Relaxed crystal structures

Lu3Re7B2 (R-3m), relaxed in r2SCAN:
{"group": "R-3m", "cell": {"a": 5.36, "c": 22.812}, "sites": [["Lu", "3a", 0, 0, 0], ["Lu", "6c", 0, 0, 0.1425], ["Re", "3b", 0, 0, 0.5], ["B", "6c", 0, 0, 0.3349], ["Re", "18h", 0.503, 0.497, 0.0723]]}

Lu2Os3Be (P63/mmc), relaxed in r2SCAN:
{"group": "P6_3/mmc", "cell": {"a": 5.232, "c": 8.299}, "sites": [["Lu", "4f", "1/3", "2/3", 0.0662], ["Be", "2a", 0, 0, 0], ["Os", "6h", 0.8323, 0.6646, 0.25]]}

Lu5Nb3Ir6B4 (Pmmm), relaxed in r2SCAN:
{"group": "Pmmm", "cell": {"a": 3.27, "b": 3.16, "c": 26.449}, "sites": [["Nb", "1b", 0.5, 0, 0], ["B", "2r", 0, 0.5, 0.0348], ["B", "2q", 0, 0, 0.0687], ["Nb", "2t", 0.5, 0.5, 0.0992], ["Ir", "2q", 0, 0, 0.1599], ["Lu", "2t", 0.5, 0.5, 0.2335], ["Ir", "2q", 0, 0, 0.2994], ["Lu", "2t", 0.5, 0.5, 0.3668], ["Ir", "2q", 0, 0, 0.4333], ["Lu", "1h", 0.5, 0.5, 0.5]]}

Lu2HfRe5Al (R-3m), relaxed in r2SCAN:
{"group": "R-3m", "cell": {"a": 5.265, "c": 39.588}, "sites": [["Lu", "6c", 0, 0, 0.0414], ["Hf", "6c", 0, 0, 0.1806], ["Lu", "6c", 0, 0, 0.2622], ["Al", "6c", 0, 0, 0.3905], ["Re", "3b", 0, 0, 0.5], ["Re", "9e", 0.5, 0, 0], ["Re", "18h", 0.5035, 0.4965, 0.2208]]}

Lu2HfRe5Al (P-3m1), relaxed in r2SCAN:
{"group": "P-3m1", "cell": {"a": 5.251, "c": 13.212}, "sites": [["Hf", "2c", 0, 0, 0.1206], ["Lu", "2d", "1/3", "2/3", 0.209], ["Lu", "2d", "1/3", "2/3", 0.458], ["Al", "2d", "1/3", "2/3", 0.834], ["Re", "1b", 0, 0, 0.5], ["Re", "3e", 0.5, 0, 0], ["Re", "6i", 0.8333, 0.1667, 0.3306]]}

Lu2HfRe5Al (C2/m), relaxed in r2SCAN:
{"group": "C2/m", "cell": {"a": 9.25, "b": 5.258, "c": 13.417, "beta": 104.16}, "sites": [["Lu", "4i", 0.0404, 0, 0.1259], ["Hf", "4i", 0.1801, 0, 0.5396], ["Lu", "4i", 0.2654, 0, 0.7916], ["Re", "4i", 0.3951, 0, 0.1735], ["Re", "2d", 0, 0.5, 0.5], ["Re", "2b", 0, 0.5, 0], ["Re", "4e", 0.25, 0.25, 0], ["Al", "4i", 0.7287, 0, 0.6634], ["Re", "8j", 0.4748, 0.2587, 0.6621]]}

Lu2HfRe5Al (C2/c), relaxed in r2SCAN:
{"group": "C2/c", "cell": {"a": 7.492, "b": 7.474, "c": 11.852, "beta": 107.42}, "sites": [["Hf", "4e", 0, 0.8799, 0.25], ["Lu", "8f", 0.1639, 0.6245, 0.0809], ["Al", "4a", 0, 0, 0], ["Re", "4c", 0.25, 0.25, 0], ["Re", "8f", 0.3321, 0.0057, 0.167], ["Re", "8f", 0.0859, 0.2516, 0.1692]]}

Lu2HfRe5Al (C2), relaxed in r2SCAN:
{"group": "C2", "cell": {"a": 9.134, "b": 5.337, "c": 13.323, "beta": 102.89}, "sites": [["Lu", "4c", 0.0415, -0.0013, 0.1256], ["Hf", "4c", 0.1802, 0.0102, 0.5386], ["Lu", "4c", 0.2649, 0, 0.7918], ["Re", "4c", 0.3869, -0.0098, 0.1734], ["Re", "2b", 0, 0.4999, 0.5], ["Re", "2a", 0, 0.4957, 0], ["Re", "4c", 0.2513, 0.2427, 0.0011], ["Re", "4c", 0.725, 0.0128, 0.6617], ["Al", "4c", 0.4695, 0.2642, 0.6623], ["Re", "4c", 0.4669, 0.7546, 0.6623]]}

Lu3Re5Si (C2/m), relaxed in r2SCAN:
{"group": "C2/m", "cell": {"a": 9.197, "b": 5.283, "c": 13.387, "beta": 103.71}, "sites": [["Lu", "4i", 0.0407, 0, 0.1256], ["Lu", "4i", 0.1795, 0, 0.5414], ["Lu", "4i", 0.2657, 0, 0.7921], ["Re", "4i", 0.3922, 0, 0.1732], ["Re", "2d", 0, 0.5, 0.5], ["Re", "2b", 0, 0.5, 0], ["Re", "4e", 0.25, 0.25, 0], ["Si", "4i", 0.7288, 0, 0.6657], ["Re", "8j", 0.4729, 0.2595, 0.6655]]}
